Relaxed structures from a DFT study of an O vacancy near the interface of amorphous Al2O3 on amorphous InGaZnO4

They can include metastable forms and reference structures, such as a clean host or a free molecule. Learned potentials proposed many of the starting structures, and made any amorphous part.

A reaction's end (Al52Ga20H2In20O157Zn20, charge +2), relaxed in HSE06:
271
Lattice="11 0 0 0 11 0 0 0 25.6374" pbc="T T T"
O 7.592 9.513 0.248
O 0.257 9.932 0.216
Ga 8.267 3.795 0.351
In 2.546 3.984 0.549
O 5.66 7.195 0.572
Zn 6.96 0.278 0.719
Zn 3.551 0.586 0.701
In 3.569 7.563 1.028
Ga 5.658 5.331 1.107
O 8.964 5.359 1.093
O 1.407 7.735 1.076
In 9.419 9.103 1.07
O 5.867 3.257 1.2
In 10.949 6.161 1.167
O 3.811 5.441 1.282
O 9.064 2.699 1.614
Zn 10.967 2.908 1.626
O 3.342 9.825 1.563
O 0.38 0.983 1.723
O 3.063 2.24 1.659
Zn 1.465 9.672 1.815
O 0.922 4.489 2.168
O 5.801 0.318 2.335
O 9.67 7.557 2.514
O 8.791 10.611 2.466
Ga 5.798 2.136 2.593
O 6.365 5.603 2.863
Zn 8.435 5.839 2.96
O 4.298 7.728 3.044
Ga 10.364 0.31 3.087
Ga 2.844 2.042 3.457
Zn 8.85 2.877 3.533
O 0.406 9.741 3.472
In 4.263 9.893 3.462
O 1.065 6.725 3.668
O 7.16 2.078 3.829
O 4.595 2.693 3.901
Zn 4.994 4.705 4.007
Ga 1.35 4.888 3.973
Ga 10.758 7.991 3.952
O 2.898 0.36 4.122
In 7.371 10.934 4.139
Zn 2.888 7.13 4.234
O 1.618 3.027 4.347
O 9.316 4.571 4.257
In 6.008 7.361 4.287
O 6.018 9.413 4.411
O 10.11 1.474 4.478
O 3.206 5.199 4.575
O 7.9 6.92 4.973
Zn 1.606 10.193 5.032
O 2.964 8.838 5.109
Ga 5.71 2.432 5.517
O 6.177 4.236 5.529
O 8.754 10.082 5.473
Zn 0.138 2.974 5.674
O 10.632 8.134 5.74
O 6.575 0.9 5.947
O 0.862 4.936 5.894
In 8.253 5.03 5.946
O 5.056 6.864 6.115
In 2.79 4.083 6.406
In 9.772 0.549 6.466
In 8.647 8.249 6.545
O 4.146 2.366 6.599
Zn 0.277 6.565 6.725
O 0.815 10.756 6.722
In 3.86 8.319 6.92
O 9.752 2.605 7.035
Zn 2.755 0.966 7.113
O 1.508 2.551 7.176
O 4.146 10.418 7.293
Zn 5.646 5.418 7.362
O 9.382 6.338 7.357
O 1.731 7.72 7.607
In 6.367 10.836 7.668
O 7.438 4.439 7.768
O 7.065 8.837 7.796
Ga 0.821 9.331 7.914
O 4.008 4.532 8.032
O 8.446 0.431 8.127
In 8.092 2.56 8.477
Ga 4.432 2.735 8.555
O 6.093 1.894 8.655
O 10.14 9.084 8.664
In 0.254 3.027 8.796
Zn 8.546 5.528 8.991
O 4.197 8.346 9.017
O 3.339 1.193 9.127
Ga 3.886 10.245 9.186
O 5.939 6.135 9.26
O 1.976 9.795 9.348
O 10.955 1.139 9.621
O 9.436 3.801 9.606
Zn 2.265 7.636 9.57
In 6.295 8.161 9.622
O 5.699 10.392 9.79
In 9.372 10.907 9.948
O 1.703 3.91 9.967
Ga 9.99 7.908 10.142
Zn 1.665 0.526 10.154
O 8.336 7.054 10.226
Ga 4.696 5.307 10.308
O 4.547 3.445 10.37
O 0.505 6.955 10.398
Zn 6.146 1.254 10.559
O 8.1 1.481 10.583
O 3.222 6.439 10.753
Ga 2.882 3.016 11.142
O 9.719 9.366 11.314
In 9.233 2.848 11.632
In 1.262 5.359 11.555
O 2.211 1.423 11.732
Zn 7.535 6.233 11.924
O 3.391 9.372 11.858
O 5.447 5.937 11.998
Ga 4.227 7.522 11.979
O 5.897 8.488 11.953
O 10.985 3.713 12.135
O 5.29 1.21 12.263
O 8.19 4.51 12.415
Zn 5.017 10.331 12.394
O 2.843 4.243 12.483
O 10.176 1.179 12.826
Ga 1.002 1.312 13.091
Ga 9.783 8.883 13.088
O 8.3 7.679 13.253
Ga 2.285 9.126 13.328
Zn 4.377 4.848 13.358
O 0.549 8.267 13.431
O 3.239 7.375 13.508
Ga 5.946 2.022 13.733
O 0.667 5.57 13.667
Ga 6.69 8.417 13.739
O 7.799 2.164 13.863
Al 0.043 3.972 13.87
O 1.53 10.763 13.937
O 5.91 3.845 13.97
Al 7.813 3.988 14.042
O 6.268 10.156 14.095
O 1.043 2.619 14.369
Al 0.685 6.96 14.641
O 9.5 9.921 14.562
In 9.348 1.047 14.777
O 9.551 3.855 14.843
O 3.102 9.224 15.143
O 7.529 5.347 15.238
O 5.771 7.528 15.173
O 4.075 5.68 15.287
Al 3.617 7.494 15.308
O 5.332 1.41 15.419
O 10.232 7.223 15.59
Al 1.931 10.43 15.659
Al 6.236 10.892 15.691
Al 5.753 5.687 15.751
O 1.97 6.764 15.794
O 3.071 3.377 15.888
Al 9.848 8.963 16.002
Al 1.427 2.508 16.129
Al 2.503 5.044 16.126
Al 8.687 6.506 16.081
O 7.874 0.327 16.226
O 2.242 0.967 16.358
O 8.223 8.229 16.365
O 0.461 9.652 16.411
O 10.562 1.871 16.452
Al 4.579 2.703 16.455
O 0.746 4.255 16.458
Al 9.936 3.587 16.661
O 5.696 4.06 16.71
O 5.615 9.689 16.829
Al 6.565 8.091 16.98
Al 7.343 4.492 17.113
O 8.127 2.92 17.174
O 9.045 5.198 17.284
O 6.671 6.286 17.262
O 4.003 7.647 17.297
Al 7.961 1.257 17.71
Al 4.22 9.297 17.816
O 2.744 10.135 17.764
O 2.657 5.222 17.902
O 4.251 1.913 17.993
Al 0.997 9.562 18.113
Al 2.635 0.998 18.206
O 1.564 2.509 18.155
Al 2.794 6.885 18.366
O 10.339 3.493 18.54
Al 1.209 4.3 18.488
O 6.514 0.696 18.577
O 1.415 7.943 18.641
O 10.192 9.069 18.622
Al 10.926 1.792 18.722
O 6.889 8.562 18.704
O 9.335 0.864 18.753
O 0.848 0.16 18.9
O 0.208 5.778 18.902
H 7.45 3.994 19.158
H 7.303 4.743 19.16
Al 9.638 5.049 19.152
Al 10.713 7.446 19.27
O 8.925 6.723 19.415
Al 5.07 1.535 19.52
O 4.703 9.321 19.593
Al 6.441 10.159 19.555
Al 9.52 10.356 19.653
Al 7.389 7.334 19.867
O 3.336 0.771 19.969
O 3.543 6.744 19.997
O 6.053 6.164 20.218
O 1.837 4.283 20.325
O 0.446 1.893 20.515
O 5.956 2.882 20.491
O 7.983 10.21 20.451
Al 4.952 7.688 20.687
Al 0.999 0.177 20.773
O 5.644 0.343 20.827
O 9.642 4.671 20.907
O 2.025 9.654 20.902
O 10.902 7.471 21.018
Al 3.767 10.282 21.031
Al 5.865 4.605 21.088
Al 2.857 5.523 21.059
O 10.426 10.383 21.121
O 6.686 8.276 21.308
Al 1.279 3.049 21.466
O 4.206 4.576 21.754
Al 10.962 5.775 21.8
Al 1.355 8.215 21.764
Al 6.581 1.646 21.855
O 4.039 8.563 21.922
O 1.774 6.445 22.088
Al 7.622 9.613 22.083
O 8.218 2.362 22.278
Al 8.791 4.229 22.416
O 7.099 4.871 22.373
O 1.006 0.41 22.572
O 2.603 2.473 22.55
O 0.438 4.092 22.605
O 3.882 0.01 22.777
O 6.921 0.051 22.944
Al 10.551 10.296 22.922
Al 4.047 3.334 23.016
O 9.684 5.969 23.042
O 9.036 9.116 23.009
O 5.562 2.42 23.126
Al 2.452 0.856 23.336
O 0.649 8.857 23.287
O 5.013 6.508 23.436
Al 4.184 8.009 23.58
Al 6.537 5.831 23.782
Al 9.258 7.496 23.782
Al 5.336 10.877 23.782
Al 8.731 1.813 23.904
O 9.976 0.581 24.187
O 9.31 3.596 24.181
O 7.569 7.204 24.231
Al 0.1 3.965 24.32
O 5.394 9.172 24.261
O 4.036 3.478 24.749
O 2.822 8.105 24.665
O 2.142 0.56 24.993
Al 1.031 8.411 25.006
Al 5.711 2.68 25.058
O 6.652 4.647 25.121
O 7.498 2.004 25.171
O 0.988 5.167 25.208
O 10.256 7.669 25.232
Al 6.573 8.281 25.23
O 5.21 0.854 25.253
O 0.552 2.595 25.315
Al 0.436 0.77 25.514
